Relaxed structures: R-3c CaCO3(10-14) on Cmce KO(111)

1 cell of CaCO3(10-14) on 1 of KO(111), with [1-210] along [1-10]; the film is strained by +0.0% and −4.4% in the plane and +2.4% along its normal. The learned potential PET-MAD placed the film on the substrate, for up to three pairs of terminations. DFT then relaxed up to 6 Å on each side of the interface, with the rest of the substrate held and the rest of the film rigid, and the same atoms of each slab alone.

The interface (12 C, 12 Ca, 20 K and 56 O atoms), relaxed in r2SCAN+rVV10:
100
Lattice="4.8002 0 0 -0.175 8.017 0 0 0 50.4" pbc="T T F"
K 3.811 3.9 6.998
K 2.187 7.412 7.51
O 1.415 4.815 7.554
O 3.83 1.532 8.143
O 4.706 0.316 8.287
K 1.419 2.437 8.81
O 2.272 5.035 8.781
K -0.103 5.983 9.503
K 3.908 1.014 10.726
O 1.521 1.936 11.424
K 2.344 4.49 11.417
O 3.834 6.648 11.947
O -0.083 5.428 12.098
O 2.404 2.13 12.629
K 1.424 7.585 12.635
K 0.014 3.055 13.332
K 3.911 6.15 14.556
K 2.502 1.62 15.254
O 1.521 7.075 15.26
O 4.009 3.777 15.79
O 0.092 2.557 15.942
K 1.599 4.715 16.478
O 2.404 7.276 16.473
K 0.189 0.185 17.176
K 4.086 3.279 18.4
O 1.696 4.205 19.103
K 2.502 6.767 19.098
O 4.184 0.907 19.634
O 0.108 7.734 19.784
O 2.568 4.399 20.309
K 1.773 1.864 20.37
K 0.16 5.364 20.894
K 4.291 0.305 22.297
K 2.61 3.93 22.96
O 2.014 1.235 23.18
O 0.192 4.792 23.326
O 4.091 5.988 23.366
K 1.614 6.778 24.317
O 2.715 1.473 24.497
K 0.315 2.546 24.529
O 1.314 4.39 26.218
O 0.396 0.546 26.642
Ca 2.958 1.393 26.809
O 1.948 7.242 27.037
O 4.344 3.343 27.073
C 0.806 3.615 27.093
C 0.686 7.499 27.168
Ca 3.038 5.229 27.472
O -0.05 6.681 27.837
O 1.568 3.09 28.003
O 3.549 1.174 29.181
O 2.195 5.514 29.617
O 4.082 4.46 29.963
O 1.624 0.511 30.052
C 2.907 0.528 30.077
Ca 0.458 2.474 30.052
C 2.816 4.561 30.204
Ca 0.25 6.594 30.159
O 2.225 3.73 30.968
O 3.366 7.912 31.001
O 1.007 6.277 32.344
O 4.581 2.272 32.373
O 1.722 1.548 33.196
C 0.435 1.553 33.213
Ca 2.804 3.566 33.214
C 0.376 5.57 33.21
O 3.889 5.581 33.227
Ca 2.717 7.571 33.216
O 4.608 0.844 34.08
O 1.03 4.859 34.06
O 3.475 3.171 35.43
O 2.073 7.184 35.459
Ca 0.471 0.461 36.3
O 1.556 2.476 36.313
C 2.844 2.465 36.296
Ca 0.384 4.466 36.302
C 2.728 6.465 36.299
O 4.015 6.46 36.282
O 3.498 1.754 37.146
O 2.101 5.756 37.166
O 4.483 4.19 38.547
O 1.082 0.214 38.559
C 0.23 7.464 39.323
O 3.752 7.547 39.344
Ca 2.793 1.531 39.366
C 0.331 3.499 39.407
O 1.612 3.511 39.401
Ca 2.761 5.483 39.432
O 0.804 6.589 40.069
O 4.505 2.789 40.273
O 2.036 1.116 41.507
O 3.106 5.376 41.81
Ca 0.254 6.546 42.319
O 3.911 0.418 42.495
C 2.625 0.471 42.471
Ca 0.333 2.378 42.475
C 2.532 4.433 42.5
O 1.244 4.496 42.645
O 3.181 3.477 43.011
O 1.745 7.932 43.37

The strained slab of R-3c CaCO3(10-14) alone (12 C, 12 Ca and 36 O atoms), relaxed in r2SCAN+rVV10:
60
Lattice="4.8002 0 0 -0.175 8.017 0 0 0 30.72" pbc="T T F"
O 1.229 4.223 6.712
O 0.268 0.629 7.313
O 1.893 7.391 7.583
Ca 2.935 1.523 7.729
O 4.199 3.45 7.735
C 0.679 3.598 7.661
C 0.618 7.571 7.741
Ca 2.865 5.33 7.916
O -0.061 6.665 8.375
O 1.423 3.115 8.626
O 3.586 1.251 9.917
O 2.282 5.535 10.16
O 1.648 0.55 10.729
Ca 0.498 2.551 10.743
Ca 0.303 6.599 10.742
C 2.929 0.549 10.771
O 4.136 4.515 10.776
C 2.859 4.623 10.857
O 2.197 3.834 11.613
O 3.381 7.872 11.644
O 4.581 2.297 13.015
O 1.007 6.302 12.986
O 1.722 1.573 13.837
C 0.435 1.578 13.855
Ca 2.804 3.591 13.855
C 0.376 5.595 13.852
O 3.889 5.606 13.869
Ca 2.717 7.596 13.858
O 4.608 0.869 14.722
O 1.03 4.884 14.702
O 3.475 3.196 16.072
O 2.073 7.208 16.101
Ca 0.471 0.486 16.941
C 2.844 2.49 16.938
Ca 0.384 4.491 16.944
C 2.728 6.49 16.941
O 4.015 6.485 16.923
O 1.556 2.501 16.955
O 3.498 1.778 17.788
O 2.101 5.781 17.808
O 1.082 0.239 19.201
O 4.483 4.215 19.189
Ca 2.793 1.556 20.007
C 0.331 3.524 20.049
O 1.612 3.537 20.043
C 0.23 7.489 19.965
O 3.752 7.572 19.985
Ca 2.761 5.508 20.073
O 0.804 6.614 20.711
O 4.505 2.814 20.915
O 2.036 1.141 22.149
O 3.106 5.401 22.451
Ca 0.254 6.571 22.96
O 3.911 0.443 23.137
C 2.625 0.496 23.113
Ca 0.333 2.403 23.117
C 2.532 4.458 23.141
O 1.244 4.521 23.287
O 3.181 3.502 23.653
O 1.745 7.957 24.012
